Relaxed point defects in Zr5CN4 (R-3m)

Each is one defect in a periodic cell, named by the atoms that it adds and removes. Nearby atoms may have rearranged, and its site needn't be the most stable one. Unless it was free, the lattice is the bulk crystal's, which may come from another functional.

One interstitial H atom (C7HN28Zr35), relaxed in r2SCAN with the lattice free:
71
Lattice="8.1638 2.8244 0.0054 1.6254 8.4945 0.0038 -16.3082 -18.8602 13.2801" pbc="T T T"
N 1.633 0.944 1.321
N 4.902 0.938 1.322
N 0.002 3.772 1.321
N 3.263 3.777 1.324
N 6.533 3.77 1.328
N 1.634 6.607 1.327
N 4.893 6.599 1.327
Zr -1.629 -0.944 2.612
Zr 1.643 -0.94 2.627
Zr 0.001 1.883 2.624
Zr 3.264 1.892 2.612
Zr 1.624 4.72 2.625
Zr 4.895 4.711 2.628
Zr 6.531 7.537 2.617
N -1.627 -2.835 3.91
N 1.641 -2.836 3.914
N -3.266 0.003 3.909
N -0.003 -0.004 3.919
N 3.267 -0.002 3.912
N -1.634 2.835 3.915
N 1.634 2.83 3.917
Zr -3.309 -1.912 5.236
Zr -6.526 -7.545 5.315
Zr -4.893 -4.72 5.321
Zr -1.627 -4.72 5.316
Zr 0.019 -1.903 5.309
Zr 1.63 0.942 5.32
Zr -1.633 0.964 5.309
C -4.891 -6.596 6.637
C -1.628 -6.61 6.64
C -6.527 -3.766 6.639
C -3.25 -3.772 6.634
C 0.014 -3.779 6.641
C -4.89 -0.937 6.632
C -1.588 -0.92 6.629
H -2.53 -1.461 6.993
Zr -9.768 -11.31 7.971
Zr -8.149 -8.498 7.95
Zr -4.927 -8.42 8.005
Zr -3.254 -5.656 7.96
Zr -6.521 -5.647 7.963
Zr -1.589 -2.902 8.007
Zr -4.884 -2.82 7.955
N -8.144 -10.376 9.359
N -4.879 -10.375 9.364
N -9.777 -7.544 9.359
N -6.514 -7.536 9.361
N -3.252 -7.541 9.365
N -8.152 -4.71 9.364
N -4.885 -4.707 9.363
Zr -9.784 -9.42 10.649
Zr -13.047 -15.082 10.656
Zr -11.416 -12.261 10.655
Zr -8.148 -12.263 10.652
Zr -6.516 -9.436 10.66
Zr -8.135 -6.601 10.661
Zr -4.878 -6.593 10.669
N -11.407 -14.146 11.95
N -9.78 -11.314 11.948
N -8.142 -14.145 11.958
N -13.046 -11.311 11.951
N -6.516 -11.319 11.956
N -11.413 -8.48 11.955
N -8.149 -8.487 11.957
Zr -14.674 -16.03 13.274
Zr -11.407 -16.033 13.275
Zr -13.043 -13.198 13.28
Zr -9.779 -13.203 13.282
Zr -11.412 -10.371 13.281
Zr -8.147 -10.372 13.278
Zr -6.516 -7.543 13.284

One interstitial He atom (C7HeN28Zr35), relaxed in r2SCAN with the lattice free:
71
Lattice="-8.1828 -2.8346 0 14.729 -2.8346 0 24.5484 -4.7243 13.3004" pbc="T T T"
Zr 4.911 -2.823 0
N 1.641 -4.697 1.307
N 4.92 -4.712 1.306
N 8.17 -4.718 1.307
N 11.469 -4.722 1.307
N 0.001 -1.878 1.257
N 3.27 -1.886 1.306
N 6.543 -1.87 1.306
Zr -0.001 -3.861 2.572
Zr -3.273 -3.765 2.619
Zr 3.273 -3.77 2.619
Zr 6.55 -3.768 2.619
Zr 9.821 -3.767 2.593
Zr 13.014 -3.719 2.572
Zr 16.449 -3.722 2.572
He 14.73 -4.712 3.35
N 9.82 -5.659 3.92
N 13.016 -5.704 3.933
N 16.446 -5.701 3.933
N 6.546 -5.567 3.933
N 4.911 -2.823 3.914
N 8.183 -2.821 3.92
N 11.459 -2.822 3.92
Zr 16.378 -7.549 5.32
Zr 4.921 -4.71 5.326
Zr 8.18 -4.701 5.32
Zr 11.45 -4.721 5.32
Zr 18 -4.722 5.326
Zr 21.27 -4.705 5.326
Zr 14.73 -4.712 5.409
C 11.455 -6.604 6.643
C 14.729 -6.598 6.643
C 18.007 -6.603 6.643
C 21.276 -6.599 6.643
C 9.821 -3.767 6.641
C 13.098 -3.769 6.643
C 16.364 -3.77 6.643
Zr 21.278 -8.485 7.979
Zr 9.816 -5.657 7.965
Zr 13.088 -5.659 7.979
Zr 16.372 -5.661 7.979
Zr 19.64 -5.657 7.97
Zr 22.916 -5.654 7.965
Zr 26.188 -5.661 7.965
N 16.365 -7.545 9.367
N 19.64 -7.546 9.364
N 22.913 -7.549 9.367
N 26.189 -7.546 9.367
N 14.73 -4.712 9.376
N 18.004 -4.713 9.364
N 21.276 -4.713 9.364
Zr 24.55 -6.602 10.639
Zr 26.181 -9.438 10.653
Zr 14.728 -6.605 10.657
Zr 18.008 -6.606 10.653
Zr 21.278 -6.596 10.653
Zr 27.822 -6.598 10.657
Zr 31.1 -6.603 10.657
N 21.276 -8.498 11.947
N 27.829 -8.489 11.947
N 31.091 -8.488 11.947
N 19.64 -5.657 11.942
N 24.546 -8.493 11.953
N 22.914 -5.654 11.953
N 26.189 -5.66 11.953
Zr 32.733 -7.563 13.288
Zr 16.372 -7.55 13.272
Zr 19.654 -7.539 13.288
Zr 22.913 -7.541 13.272
Zr 26.181 -7.55 13.272
Zr 35.992 -7.539 13.288

One interstitial B atom (BC7N28Zr35), relaxed in r2SCAN with the lattice free:
71
Lattice="-8.1484 -2.8227 0 14.6671 -2.8227 0 24.4451 -4.7045 13.4338" pbc="T T T"
Zr -4.892 -2.814 0.006
Zr -1.638 -2.834 0.006
Zr 4.866 -2.82 0.006
N 4.874 -4.71 1.325
N 8.134 -4.698 1.325
N 11.406 -4.707 1.335
N -0.005 -1.882 1.325
N 3.245 -1.871 1.335
N 6.5 -1.889 1.335
N 9.766 -1.882 1.311
Zr -0.009 -3.776 2.64
Zr 3.236 -3.759 2.64
Zr 6.507 -3.763 2.627
Zr 9.776 -3.755 2.64
Zr 13.025 -3.764 2.627
Zr 16.286 -3.764 2.627
Zr 4.877 -0.941 2.668
N 14.656 -2.823 3.813
N 13.017 -5.668 3.947
N 16.291 -5.655 3.94
N 9.791 -5.641 3.947
N 4.862 -2.804 3.947
N 8.142 -2.813 3.94
N 11.385 -2.822 3.94
Zr 14.652 -4.79 5.266
Zr 4.805 -4.659 5.266
Zr 8.213 -4.664 5.266
Zr 11.423 -4.704 5.362
Zr 17.901 -4.681 5.362
Zr 21.161 -4.728 5.362
Zr 9.766 -1.882 5.368
B 14.656 -2.823 6.479
C 21.169 -6.8 6.733
C 14.651 -6.604 6.697
C 17.902 -6.573 6.697
C 9.784 -3.759 6.697
C 19.545 -3.763 6.703
C 13.213 -3.661 6.733
C 16.103 -3.652 6.733
Zr 13.027 -5.659 8.037
Zr 16.274 -5.651 8.035
Zr 22.814 -5.653 8.035
Zr 9.778 -5.637 8.037
Zr 19.532 -5.639 8.037
Zr 26.064 -5.632 8.035
Zr 29.323 -5.645 8.558
N 19.493 -7.495 9.532
N 22.858 -7.499 9.532
N 26.071 -7.519 9.46
N 14.653 -4.765 9.532
N 17.904 -4.701 9.46
N 21.177 -4.715 9.46
N 24.434 -4.704 9.46
Zr 14.652 -6.573 10.764
Zr 17.928 -6.589 10.764
Zr 24.424 -6.596 10.764
Zr 27.659 -6.609 10.849
Zr 30.989 -6.604 10.849
Zr 34.212 -6.586 10.768
Zr 21.171 -6.545 10.849
N 24.455 -8.453 12.108
N 27.695 -8.494 12.108
N 30.948 -8.491 12.105
N 19.521 -5.634 12.108
N 22.826 -5.637 12.105
N 26.045 -5.63 12.105
N 29.323 -5.645 12.118
Zr 26.07 -7.524 13.418
Zr 32.576 -7.523 13.418
Zr 35.841 -7.535 13.418
Zr 24.434 -4.704 13.427

One interstitial Zn atom (C7N28ZnZr35), relaxed in r2SCAN with the lattice free:
71
Lattice="-8.2183 -2.8469 0 14.7929 -2.8469 0 24.6548 -4.7448 13.3539" pbc="T T T"
Zr -4.934 -2.856 0.013
Zr 4.934 -2.848 0.004
Zr 8.217 -2.839 0.013
Zr 11.519 -2.849 0.013
N 4.929 -4.723 1.322
N 8.228 -4.73 1.322
N 11.491 -4.748 1.322
N 0.003 -1.899 1.285
N 3.313 -1.906 1.322
N 6.56 -1.915 1.322
N 9.876 -1.913 1.322
Zr -3.265 -3.784 2.647
Zr -0.001 -3.809 2.584
Zr 3.269 -3.787 2.647
Zr 6.58 -3.821 2.647
Zr 9.865 -3.797 2.643
Zr 13.144 -3.787 2.584
Zr 16.452 -3.795 2.584
N 6.587 -5.652 3.904
N 9.853 -5.702 3.939
N 13.11 -5.708 3.904
N 16.472 -5.725 3.904
N 11.521 -2.855 3.939
N 4.934 -2.848 3.923
N 8.221 -2.834 3.939
Zr 14.796 -4.746 4.921
Zr 11.501 -4.75 5.347
Zr 21.369 -4.752 5.348
Zr 4.93 -4.741 5.348
Zr 8.222 -4.737 5.347
Zr 18.09 -4.745 5.348
Zr 9.873 -1.904 5.347
C 14.807 -6.652 6.672
C 18.121 -6.681 6.661
C 21.384 -6.592 6.661
C 9.865 -3.797 6.684
C 13.14 -3.803 6.672
C 16.441 -3.783 6.672
C 19.675 -3.811 6.661
Zn 14.796 -4.746 7.294
Zr 9.816 -5.702 8.012
Zr 19.727 -5.695 8.028
Zr 26.333 -5.734 8.012
Zr 23.033 -5.649 8.012
Zr 21.387 -8.222 8.14
Zr 16.708 -5.869 8.14
Zr 12.867 -5.84 8.14
N 23.032 -7.56 9.448
N 26.265 -7.594 9.448
N 24.678 -4.777 9.448
N 14.796 -4.746 9.435
N 19.724 -7.587 9.453
N 21.367 -4.752 9.453
N 18.09 -4.747 9.453
Zr 31.222 -6.661 10.743
Zr 14.786 -6.627 10.743
Zr 24.658 -6.644 10.704
Zr 27.965 -6.644 10.743
Zr 18.118 -6.671 10.756
Zr 34.48 -6.66 10.756
Zr 21.377 -6.601 10.756
N 21.369 -8.533 12.031
N 24.64 -8.535 12.039
N 27.938 -8.548 12.031
N 31.241 -8.545 12.031
N 23.029 -5.682 12.039
N 26.305 -5.714 12.039
N 19.727 -5.695 12.074
Zr 16.442 -7.588 13.351
Zr 23.009 -7.594 13.351
Zr 26.305 -7.597 13.351

One interstitial Be atom (BeC7N28Zr35), relaxed in r2SCAN with the lattice free:
71
Lattice="-8.1704 -2.8303 0 14.7068 -2.8303 0 24.5113 -4.7172 13.3784" pbc="T T T"
Zr 1.643 -2.828 0.001
Zr 4.911 -2.818 0.017
Zr 8.189 -2.832 0.017
Zr 14.708 -2.834 0.017
N 1.643 -4.694 1.33
N 4.912 -4.694 1.329
N 8.162 -4.724 1.329
N 11.448 -4.715 1.292
N 0.028 -1.894 1.33
N 3.26 -1.895 1.33
N 6.563 -1.895 1.329
Zr 9.801 -3.765 2.593
Zr 13.094 -3.763 2.593
Zr 4.913 -0.955 2.593
Zr -0.006 -3.767 2.665
Zr 3.281 -3.787 2.665
Zr 6.546 -3.771 2.661
Zr 16.362 -3.761 2.665
N 9.758 -5.684 3.917
N 13.133 -5.693 3.917
N 11.453 -2.767 3.917
N 16.35 -5.658 3.956
N 4.91 -2.815 3.957
N 8.192 -2.832 3.957
N 14.706 -2.836 3.957
Zr 11.448 -4.715 4.908
Zr 16.354 -7.545 5.377
Zr 4.91 -4.707 5.378
Zr 8.174 -4.72 5.378
Zr 14.714 -4.718 5.377
Zr 17.982 -4.711 5.377
Zr 21.259 -4.717 5.378
C 14.737 -6.62 6.7
C 17.99 -6.574 6.7
C 21.252 -6.602 6.706
C 11.454 -6.482 6.711
C 9.915 -3.836 6.711
C 12.975 -3.826 6.711
C 16.324 -3.78 6.7
Be 11.448 -4.715 7.046
Zr 16.35 -5.658 8.043
Zr 22.904 -5.682 8.036
Zr 29.394 -5.662 8.036
Zr 19.63 -5.631 8.036
Zr 9.681 -5.725 8.129
Zr 13.206 -5.74 8.129
Zr 26.164 -5.509 8.129
N 16.343 -7.538 9.457
N 19.631 -7.524 9.454
N 22.863 -7.545 9.454
N 26.155 -7.545 9.488
N 14.726 -4.712 9.457
N 17.982 -4.725 9.457
N 21.264 -4.736 9.454
Zr 21.252 -6.602 10.721
Zr 26.151 -9.424 10.753
Zr 14.733 -6.614 10.759
Zr 17.986 -6.581 10.759
Zr 24.53 -6.602 10.753
Zr 27.784 -6.609 10.753
Zr 31.038 -6.61 10.759
N 21.238 -8.485 12.054
N 24.521 -8.496 12.059
N 27.795 -8.484 12.059
N 31.057 -8.488 12.079
N 22.89 -5.672 12.054
N 26.148 -5.655 12.059
N 19.629 -5.648 12.054
Zr 22.885 -7.552 13.373
Zr 19.613 -7.54 13.373
Zr 35.966 -7.543 13.373

One interstitial O atom (C7N28OZr35), relaxed in r2SCAN with the lattice free:
71
Lattice="-8.1962 -2.8393 0 14.7532 -2.8393 0 24.5887 -4.7321 13.3515" pbc="T T T"
O 13.117 -3.789 0.652
N 8.173 -4.753 1.33
N 3.281 -1.896 1.349
N 6.558 -1.865 1.33
N 9.866 -1.91 1.33
N 11.233 -4.87 1.434
N 4.926 -4.456 1.434
N 0.242 -2.041 1.434
Zr 0.014 -3.795 2.661
Zr 3.277 -3.787 2.664
Zr 6.56 -3.777 2.661
Zr 9.828 -3.795 2.661
Zr 13.117 -3.789 2.684
Zr 16.399 -3.786 2.664
Zr 4.921 -0.954 2.664
N 13.116 -5.658 3.941
N 11.499 -2.854 3.941
N 14.736 -2.855 3.941
N 9.832 -5.691 3.96
N 16.406 -5.683 3.96
N 4.916 -2.833 3.96
N 8.199 -2.843 3.955
Zr 4.924 -4.729 5.355
Zr 8.197 -4.735 5.363
Zr 11.47 -4.736 5.355
Zr 14.76 -4.742 5.355
Zr 18.035 -4.735 5.364
Zr 21.315 -4.734 5.363
Zr 24.592 -4.738 5.363
C 14.759 -6.628 6.676
C 18.032 -6.63 6.676
C 21.311 -6.626 6.676
C 9.838 -3.792 6.676
C 13.117 -3.789 6.676
C 16.395 -3.786 6.676
C 19.676 -3.79 6.676
Zr 9.836 -5.683 7.994
Zr 13.116 -5.676 7.986
Zr 16.398 -5.683 7.994
Zr 19.674 -5.679 7.994
Zr 22.952 -5.682 7.99
Zr 26.236 -5.684 7.986
Zr 14.752 -2.846 7.986
N 16.406 -7.571 9.383
N 19.669 -7.573 9.384
N 22.95 -7.586 9.383
N 26.232 -7.58 9.384
N 14.76 -4.732 9.384
N 18.035 -4.735 9.399
N 21.305 -4.728 9.383
Zr 14.746 -6.614 10.683
Zr 18.028 -6.629 10.693
Zr 21.306 -6.645 10.683
Zr 24.609 -6.627 10.683
Zr 27.87 -6.628 10.698
Zr 31.151 -6.622 10.693
Zr 19.678 -3.795 10.693
N 22.952 -5.682 11.702
N 21.337 -8.511 12.015
N 24.567 -8.513 12.011
N 27.867 -8.547 12.015
N 31.154 -8.547 12.011
N 19.693 -5.665 12.011
N 26.21 -5.666 12.015
Zr 16.419 -7.562 13.323
Zr 19.655 -7.582 13.326
Zr 22.952 -7.601 13.323
Zr 26.246 -7.587 13.326
Zr 29.513 -7.555 13.326
Zr 32.788 -7.575 13.346
Zr 36.043 -7.561 13.323

One interstitial F atom (C7FN28Zr35), relaxed in r2SCAN with the lattice free:
71
Lattice="-8.2001 -2.8406 0 14.7603 -2.8406 0 24.6004 -4.7344 13.337" pbc="T T T"
N 11.494 -4.732 1.075
N 4.932 -4.751 1.332
N 8.231 -4.724 1.332
N -0.007 -1.882 1.336
N 3.312 -1.878 1.336
N 6.559 -1.881 1.332
N 9.857 -1.914 1.336
Zr 0.02 -3.787 2.635
Zr 3.292 -3.779 2.635
Zr 6.574 -3.785 2.618
Zr 16.41 -3.79 2.635
Zr 9.778 -3.743 2.605
Zr 13.208 -3.74 2.605
Zr 4.936 -1.031 2.605
F 11.494 -4.732 3.345
N 16.414 -5.679 3.946
N 8.233 -2.852 3.931
N 4.936 -2.815 3.931
N 14.753 -2.848 3.931
N 9.628 -5.803 4.019
N 13.355 -5.813 4.019
N 11.5 -2.58 4.019
Zr 16.433 -7.567 5.366
Zr 8.205 -4.751 5.363
Zr 14.769 -4.751 5.366
Zr 4.922 -4.714 5.363
Zr 18.04 -4.718 5.366
Zr 21.356 -4.731 5.363
Zr 11.494 -4.732 5.468
C 11.495 -6.615 6.686
C 14.782 -6.63 6.692
C 18.054 -6.617 6.692
C 21.334 -6.626 6.686
C 9.863 -3.792 6.686
C 13.124 -3.79 6.686
C 16.407 -3.79 6.692
Zr 21.331 -8.522 8.015
Zr 9.845 -5.681 8.028
Zr 13.14 -5.685 8.028
Zr 16.414 -5.679 8.019
Zr 19.694 -5.675 8.015
Zr 22.978 -5.681 8.015
Zr 26.257 -5.67 8.028
N 16.41 -7.574 9.406
N 19.695 -7.574 9.409
N 22.975 -7.571 9.409
N 26.254 -7.573 9.419
N 14.775 -4.728 9.406
N 18.058 -4.735 9.406
N 21.333 -4.733 9.409
Zr 26.248 -9.463 10.701
Zr 14.778 -6.621 10.695
Zr 18.048 -6.624 10.695
Zr 21.334 -6.626 10.681
Zr 24.621 -6.622 10.701
Zr 27.895 -6.633 10.701
Zr 31.176 -6.632 10.695
N 21.33 -8.515 11.99
N 24.613 -8.518 11.986
N 27.894 -8.521 11.986
N 31.175 -8.52 11.994
N 19.7 -5.678 11.99
N 22.973 -5.684 11.99
N 26.256 -5.678 11.986
Zr 16.416 -7.572 13.325
Zr 19.682 -7.574 13.319
Zr 22.982 -7.582 13.319
Zr 26.254 -7.573 13.33
Zr 29.534 -7.574 13.325
Zr 32.814 -7.572 13.325
Zr 36.099 -7.561 13.319

One interstitial Cl atom (C7ClN28Zr35), relaxed in r2SCAN with the lattice free:
71
Lattice="-8.227 -2.8574 0.0032 6.5794 -5.7085 0.0004 24.674 -4.7568 13.4071" pbc="T T T"
N -1.627 -4.702 0.986
N 0.016 -7.576 1.336
N 3.31 -7.614 1.332
N 1.649 -4.731 1.314
N 4.971 -4.596 1.264
N 0.01 -1.891 1.334
N 3.284 -1.858 1.317
Zr 4.947 -6.381 2.411
Zr -3.349 -3.87 2.585
Zr 0.072 -3.869 2.577
Zr 1.703 -6.659 2.665
Zr 8.199 -6.628 2.655
Zr 3.275 -3.769 2.655
Zr 6.625 -3.733 2.651
N 6.59 -1.852 3.357
N 6.604 -5.631 3.945
N 8.185 -8.536 3.965
Cl 4.952 -8.156 4.034
N 3.299 -5.67 3.964
N 9.914 -5.701 3.958
N 4.66 -2.981 4.067
N 8.52 -2.998 4.061
Zr 9.9 -7.587 5.414
Zr 16.449 -7.565 5.406
Zr 4.923 -4.741 5.385
Zr 8.247 -4.715 5.404
Zr 13.162 -7.671 5.459
Zr 6.752 -7.508 5.555
Zr 11.38 -4.656 5.564
C 9.878 -9.485 6.746
C 13.164 -9.486 6.733
C 11.54 -6.625 6.731
C 14.808 -6.616 6.729
C 13.17 -3.762 6.749
C 8.273 -6.601 6.781
C 9.852 -3.741 6.783
Zr 13.162 -11.362 8.091
Zr 11.515 -8.525 8.073
Zr 14.828 -8.524 8.082
Zr 18.109 -8.502 8.088
Zr 9.87 -5.675 8.098
Zr 13.174 -5.664 8.062
Zr 16.478 -5.674 8.091
N 14.81 -10.41 9.481
N 18.108 -10.43 9.484
N 13.166 -7.56 9.474
N 16.457 -7.557 9.471
N 19.762 -7.567 9.462
N 14.816 -4.718 9.471
N 18.118 -4.716 9.478
Zr 23.046 -9.455 10.732
Zr 18.109 -6.63 10.748
Zr 21.39 -6.607 10.742
Zr 18.114 -12.329 10.76
Zr 16.467 -9.465 10.755
Zr 19.745 -9.464 10.752
Zr 14.815 -6.618 10.75
N 19.747 -11.36 12.032
N 23.042 -11.358 12.03
N 21.405 -8.513 12.038
N 24.69 -8.519 12.041
N 19.749 -5.669 12.04
N 23.042 -5.655 12.024
N 18.112 -8.518 12.061
Zr 23.06 -13.264 13.377
Zr 21.384 -10.442 13.384
Zr 24.698 -10.443 13.378
Zr 27.961 -10.414 13.369
Zr 19.765 -7.565 13.381
Zr 26.32 -7.556 13.376
Zr 23.046 -7.53 13.39

One interstitial Fe atom (C7FeN28Zr35, net moment 2 μB), relaxed in r2SCAN with the lattice free:
71
Lattice="-8.2146 -2.8456 0 14.7862 -2.8456 0 24.6437 -4.7427 13.3441" pbc="T T T"
Zr -4.925 -2.849 0.013
Zr 4.932 -2.847 0.016
Zr 8.215 -2.846 0.013
Zr 11.505 -2.844 0.013
N 4.931 -4.73 1.322
N 8.219 -4.733 1.326
N 11.494 -4.748 1.326
N 0.003 -1.898 1.309
N 3.301 -1.905 1.322
N 6.563 -1.906 1.322
N 9.869 -1.905 1.326
Zr -3.271 -3.789 2.645
Zr -0.004 -3.825 2.584
Zr 3.278 -3.789 2.645
Zr 6.575 -3.808 2.645
Zr 9.861 -3.795 2.645
Zr 13.124 -3.774 2.584
Zr 16.462 -3.787 2.584
N 6.58 -5.658 3.895
N 9.854 -5.698 3.934
N 13.114 -5.704 3.895
N 16.459 -5.714 3.895
N 4.932 -2.847 3.934
N 8.216 -2.838 3.934
N 11.512 -2.85 3.934
Zr 14.789 -4.744 4.973
Zr 21.363 -4.751 5.342
Zr 4.925 -4.742 5.342
Zr 8.225 -4.733 5.343
Zr 11.491 -4.743 5.343
Zr 18.08 -4.739 5.342
Zr 9.866 -1.909 5.343
C 18.11 -6.671 6.653
C 14.799 -6.626 6.672
C 21.37 -6.596 6.653
C 9.861 -3.795 6.68
C 13.155 -3.811 6.672
C 16.415 -3.795 6.672
C 19.675 -3.81 6.653
Fe 14.789 -4.744 7.279
Zr 9.809 -5.697 7.992
Zr 19.718 -5.692 8.013
Zr 26.319 -5.735 7.992
Zr 23.026 -5.646 7.992
Zr 21.375 -8.259 8.129
Zr 12.898 -5.82 8.129
Zr 16.667 -5.843 8.129
N 19.709 -7.582 9.447
N 23.023 -7.564 9.442
N 26.258 -7.586 9.442
N 21.36 -4.755 9.447
N 24.66 -4.773 9.442
N 14.789 -4.744 9.407
N 18.086 -4.739 9.447
Zr 18.103 -6.67 10.748
Zr 31.211 -6.659 10.736
Zr 34.465 -6.65 10.748
Zr 14.778 -6.625 10.736
Zr 21.372 -6.602 10.748
Zr 24.647 -6.641 10.702
Zr 27.952 -6.639 10.736
N 21.361 -8.535 12.022
N 24.632 -8.535 12.03
N 27.93 -8.54 12.022
N 31.221 -8.539 12.022
N 19.718 -5.692 12.048
N 23.014 -5.681 12.03
N 26.295 -5.707 12.03
Zr 16.433 -7.586 13.338
Zr 23.001 -7.59 13.338
Zr 26.292 -7.591 13.338
